Relaxed structures: Fm-3m Cs2TeCl6(100) on P21 HfZrO4(001) [ferroelectric hafnia (100)]

1 cell of Cs2TeCl6(100) on 2 of HfZrO4(001), with [011] along [110]; the film is strained by −2.5% and −2.9% in the plane and +2.5% along its normal. The learned potential PET-MAD placed the film on the substrate, for up to three pairs of terminations. DFT then relaxed up to 6 Å on each side of the interface, with the rest of the substrate held and the rest of the film rigid, and the same atoms of each slab alone.

The interface (24 Cl, 8 Cs, 16 Hf, 64 O, 4 Te and 16 Zr atoms), relaxed in r2SCAN+rVV10:
132
Lattice="5.0394 5.0603 0 -5.0394 5.0603 0 0 0 57.6" pbc="T T F"
O 0.007 1.216 7.01
O 0.007 6.276 7.01
O -2.554 3.902 7.2
O 2.485 3.902 7.2
Hf 1.207 2.496 7.939
Hf 1.207 7.556 7.939
Hf -1.23 5.092 8.121
Hf 3.81 5.092 8.121
O -2.33 6.633 8.806
O 2.71 6.633 8.806
O 0.101 3.769 9.047
O 0.101 8.83 9.047
O 0.096 1.246 9.593
O 0.096 6.306 9.593
O -2.263 4.206 9.934
O 2.776 4.206 9.934
Zr -1.208 2.51 10.55
Zr -1.208 7.57 10.55
Zr -3.85 5.065 10.841
Zr 1.189 5.065 10.841
O -2.867 6.83 11.431
O 2.172 6.829 11.431
O -0.178 3.786 11.864
O -0.178 8.846 11.864
O -0.197 1.26 12.168
O -0.196 6.321 12.168
O -2.868 4.335 12.647
O 2.172 4.335 12.647
Hf 1.163 2.516 13.169
Hf 1.163 7.576 13.169
Hf -1.169 5.046 13.504
Hf 3.87 5.046 13.504
O -2.179 6.865 14.026
O 2.861 6.865 14.026
O 0.201 3.782 14.552
O 0.201 8.843 14.552
O 0.192 1.254 14.722
O 0.192 6.314 14.722
O -2.145 4.362 15.264
O 2.894 4.362 15.264
Zr -1.181 2.51 15.795
Zr -1.181 7.57 15.795
Zr -3.864 5.04 16.125
Zr 1.175 5.04 16.125
O -2.9 6.892 16.656
O 2.14 6.892 16.656
O -0.198 3.784 17.199
O -0.198 8.844 17.199
O -0.207 1.252 17.368
O -0.206 6.313 17.368
O -2.866 4.335 17.894
O 2.173 4.335 17.894
Hf 1.164 2.516 18.416
Hf 1.164 7.576 18.416
Hf -1.168 5.046 18.751
Hf 3.871 5.046 18.751
O -2.177 6.865 19.273
O 2.862 6.865 19.273
O 0.202 3.782 19.799
O 0.202 8.843 19.799
O 0.193 1.254 19.968
O 0.193 6.314 19.968
O -2.144 4.362 20.511
O 2.895 4.362 20.511
Zr -1.18 2.51 21.042
Zr -1.18 7.57 21.042
Zr -3.863 5.04 21.372
Zr 1.176 5.04 21.372
O -2.899 6.892 21.902
O 2.141 6.892 21.902
O -0.177 3.795 22.382
O -0.188 8.858 22.394
O -0.196 1.27 22.728
O -0.213 6.31 22.665
O -2.819 4.269 23.121
O 2.228 4.277 23.123
Hf 1.183 2.561 23.675
Hf 1.14 7.603 23.669
Hf -1.207 5.045 24.017
Hf 3.85 5.079 24.041
O -2.298 6.756 24.577
O 2.6 6.611 24.658
O 0.129 3.785 24.921
O 0.226 8.952 24.945
O 0.084 6.39 25.312
O 0.093 1.306 25.594
O -2.175 4.223 25.846
O 2.854 4.229 25.785
Zr -1.263 7.588 26.356
Zr 1.57 5.579 26.457
Zr -0.802 2.924 26.646
Zr -3.862 4.987 26.672
O -2.526 6.481 27.351
O 2.686 6.867 27.409
O 0.394 4.305 27.529
O 0.065 8.589 27.528
Cl 0.095 1.288 29.033
Cs 2.643 3.736 29.635
Te 0.105 1.24 31.878
Cl 0.094 3.76 32.026
Cl -2.41 6.295 32.039
Cl 2.624 6.299 32.03
Cl 0.125 8.838 32.033
Cl 0.104 1.242 34.343
Cs -2.415 3.768 34.563
Cs 2.626 3.769 34.591
Cl 0.105 6.297 34.689
Cl 0.06 3.758 37.238
Cl -2.432 6.339 37.235
Te 0.105 6.298 37.236
Cl 2.644 6.26 37.236
Cl 0.145 8.836 37.236
Cl 0.105 6.299 39.797
Cs -2.416 3.771 39.895
Cs 2.623 3.768 39.895
Cl 0.104 1.238 39.995
Te 0.105 1.238 42.556
Cl 0.145 3.776 42.556
Cl -2.396 6.26 42.555
Cl 2.607 6.339 42.554
Cl 0.06 8.818 42.557
Cl 0.103 1.236 45.122
Cs -2.415 3.768 45.19
Cs 2.624 3.769 45.244
Cl 0.103 6.296 45.395
Cl 0.082 3.751 47.867
Cl -2.441 6.292 47.875
Te 0.103 6.298 47.946
Cl 2.645 6.298 47.871
Cl 0.123 8.839 47.866
Cs -2.413 3.764 50.237
Cl 0.101 6.301 50.551

The strained slab of Fm-3m Cs2TeCl6(100) alone (24 Cl, 8 Cs and 4 Te atoms), relaxed in r2SCAN+rVV10:
36
Lattice="5.0394 5.0603 0 -5.0394 5.0603 0 0 0 34.56" pbc="T T F"
Cl 0.135 1.187 6.634
Cs 2.687 3.687 6.964
Te 0.094 1.226 9.241
Cl 0.105 3.768 9.274
Cl -2.4 6.292 9.339
Cl 2.589 6.27 9.269
Cl 0.098 8.8 9.342
Cl 0.076 1.247 11.785
Cs -2.427 3.768 11.928
Cs 2.611 3.767 11.976
Cl 0.097 6.291 12.06
Cl 0.05 3.756 14.621
Cl -2.442 6.337 14.619
Te 0.095 6.295 14.62
Cl 2.633 6.258 14.62
Cl 0.134 8.834 14.62
Cl 0.095 6.296 17.181
Cs -2.426 3.769 17.279
Cs 2.612 3.766 17.278
Cl 0.093 1.236 17.379
Te 0.095 1.235 19.939
Cl 0.134 3.774 19.939
Cl -2.406 6.258 19.939
Cl 2.597 6.337 19.938
Cl 0.05 8.816 19.941
Cl 0.092 1.234 22.505
Cs -2.425 3.765 22.574
Cs 2.614 3.766 22.628
Cl 0.093 6.294 22.778
Cl 0.113 8.837 25.25
Cl 0.071 3.749 25.25
Cl -2.452 6.289 25.259
Te 0.092 6.295 25.33
Cl 2.635 6.295 25.255
Cs -2.424 3.761 27.621
Cl 0.091 6.298 27.935

The interface (24 Cl, 8 Cs, 16 Hf, 64 O, 4 Te and 16 Zr atoms), relaxed in r2SCAN+rVV10:
132
Lattice="5.0394 5.0603 0 -5.0394 5.0603 0 0 0 57.6" pbc="T T F"
O -0.033 1.251 7.023
O -0.033 6.311 7.023
O -2.488 3.938 7.197
O 2.551 3.938 7.197
Zr -1.22 2.526 7.981
Zr -1.22 7.587 7.981
Zr -3.819 5.111 8.131
Zr 1.22 5.111 8.131
O -2.753 6.674 8.834
O 2.286 6.674 8.834
O -0.081 3.786 9.104
O -0.081 8.847 9.104
O -0.124 1.265 9.627
O -0.124 6.325 9.627
O -2.727 4.186 9.952
O 2.312 4.186 9.952
Hf 1.201 2.529 10.558
Hf 1.201 7.589 10.558
Hf -1.18 5.081 10.876
Hf 3.86 5.081 10.876
O -2.212 6.807 11.452
O 2.828 6.807 11.452
O 0.189 3.791 11.861
O 0.189 8.852 11.861
O 0.182 1.266 12.178
O 0.182 6.327 12.178
O -2.145 4.362 12.664
O 2.894 4.362 12.664
Zr -1.181 2.51 13.195
Zr -1.181 7.57 13.195
Zr -3.864 5.04 13.525
Zr 1.175 5.04 13.525
O -2.9 6.892 14.056
O 2.14 6.892 14.056
O -0.198 3.784 14.598
O -0.198 8.844 14.598
O -0.207 1.252 14.768
O -0.206 6.313 14.768
O -2.866 4.335 15.294
O 2.173 4.335 15.294
Hf 1.164 2.516 15.816
Hf 1.164 7.576 15.816
Hf -1.168 5.046 16.151
Hf 3.871 5.046 16.151
O -2.177 6.865 16.673
O 2.862 6.865 16.673
O 0.202 3.782 17.199
O 0.202 8.843 17.199
O 0.193 1.254 17.368
O 0.193 6.314 17.368
O -2.144 4.362 17.911
O 2.895 4.362 17.911
Zr -1.18 2.51 18.442
Zr -1.18 7.57 18.442
Zr -3.863 5.04 18.772
Zr 1.176 5.04 18.772
O -2.899 6.892 19.302
O 2.141 6.892 19.302
O -0.196 3.784 19.845
O -0.196 8.844 19.845
O -0.205 1.252 20.015
O -0.205 6.313 20.015
O -2.865 4.335 20.541
O 2.174 4.335 20.541
Hf 1.165 2.516 21.062
Hf 1.165 7.576 21.062
Hf -1.167 5.046 21.398
Hf 3.872 5.046 21.398
O -2.176 6.865 21.92
O 2.863 6.865 21.92
O 0.193 3.788 22.399
O 0.2 8.853 22.404
O 0.164 1.262 22.714
O 0.186 6.306 22.676
O 2.869 4.297 23.137
O -2.168 4.33 23.154
Zr -1.199 2.549 23.719
Zr -1.185 7.584 23.721
Zr 1.216 5.02 24.005
Zr -3.849 5.067 24.04
O 2.242 6.753 24.575
O -2.808 6.776 24.654
O -0.073 3.746 24.98
O -0.138 8.875 24.971
O -0.136 6.31 25.368
O -0.122 1.229 25.605
O -2.739 4.117 25.751
O 2.322 4.137 25.856
Hf 1.208 7.583 26.335
Hf 1.16 2.618 26.518
Hf -1.256 5.125 26.537
Hf 3.868 5.006 26.76
O 2.444 6.434 27.339
O -2.467 6.49 27.357
O -0.028 8.596 27.541
O -0.096 3.911 27.559
Cl -0.082 1.111 29.029
Cs -2.635 3.554 29.638
Te -0.137 1.016 31.876
Cl -0.127 3.535 32.049
Cl -2.658 6.082 32.045
Cl 2.38 6.071 32.017
Cl -0.15 8.616 32.018
Cl -0.148 1.005 34.339
Cs -2.664 3.54 34.586
Cs 2.378 3.542 34.561
Cl -0.141 6.072 34.687
Cl -0.098 3.532 37.235
Cl -2.682 6.033 37.233
Te -0.143 6.071 37.234
Cl 2.394 6.113 37.233
Cl -0.183 8.61 37.234
Cl -0.143 6.072 39.795
Cs -2.661 3.542 39.892
Cs 2.378 3.545 39.893
Cl -0.142 1.011 39.993
Te -0.143 1.011 42.553
Cl -0.183 3.549 42.553
Cl 2.358 6.033 42.553
Cl -2.645 6.113 42.552
Cl -0.098 8.592 42.555
Cl -0.141 1.01 45.119
Cs -2.662 3.542 45.241
Cs 2.377 3.541 45.188
Cl -0.141 6.07 45.392
Cl -0.119 3.525 47.864
Cl -2.683 6.071 47.869
Te -0.141 6.071 47.944
Cl 2.403 6.065 47.873
Cl -0.161 8.613 47.864
Cs 2.375 3.537 50.235
Cl -0.139 6.074 50.549
